CsRbCu2SSe (Amm2)

CsRbCu2SSe was modelled from Cs2Cu2SSe (Amm2; itself a constructed crystal) by making a 1 + 1 superlattice of Cs and Rb (100) planes (on the ordered crystal's own axes).

VASP relaxed the cell in HSE06, with PBE PAW potentials (S, Cu, Se, Rb_sv, Cs_sv), a 500 eV cutoff, Gaussian smearing of 0.02 eV, 25% exact exchange screened at 0.2 1/Å, and energies, forces and stresses corrected to twice the k-points along each axis by r2SCAN's change. A copy was also relaxed with r2SCAN (VASP) and the machine-learned potential PET-MAD-S 1.6.

Computing times, on virtual CPUs of a shared Intel Xeon server
Method | k-points | One run
HSE06 (VASP) | 3×3×3 | 3.2 min on 6 CPUs
r2SCAN (VASP) | 6×5×5 | 3.3 min on 4 CPUs
PBE0 (VASP) | 3×3×3 | 2 min on 6 CPUs
PET-MAD-S 1.6 | n/a | under 1 s on 1 CPU
One run is the wall time to compute the 6-atom cell from scratch, at fixed geometry with those k-points, plus any analysis of its bands, orbitals and charges, which differs between methods. Semilocal runs correct the energies, forces and stresses of HSE06 (VASP) for a coarse k-mesh, and a single run's time leaves them out.

The formation energy's elemental references include the S8 molecule. The HSE06 k-mesh is coarse, which can put its gap about 0.05 eV off.

The crystal is orthorhombic (Amm2). Its primitive cell in fractional coordinates:
a, b, c = 5.182, 5.302, 7.983 Å; α, β, γ = 109.4°, 90°, 90°
S 0.5 0.5227 0.0453
Cu 0.7486 0.6373 0.2746
Cu 0.2514 0.6373 0.2746
Se 0 0.7616 0.5233
Rb 0 0.9971 0.9941
Cs 0.5 0.2932 0.5863

Property | HSE06 | r2SCAN | PET-MAD-S 1.6
Band gap (eV) | 2.66 | 1.74 | n/a
Formation energy (eV/atom) | −0.868 | −0.865 | −0.873
Volume per atom (Å³) | 34.48 | 33.67 | 33.68
Bulk modulus (GPa) | n/a | n/a | 17

In HSE06 the gap is direct; the valence edge is mainly Cu d. PBE0 typically makes a semiconductor's gap 0.5 eV too wide. The hybrid PBE0 in the program VASP disagrees on the band gap, giving 3.37 eV.

At 0 K, PET-MAD-S 1.6 finds no imaginary vibration in a supercell of 48 atoms.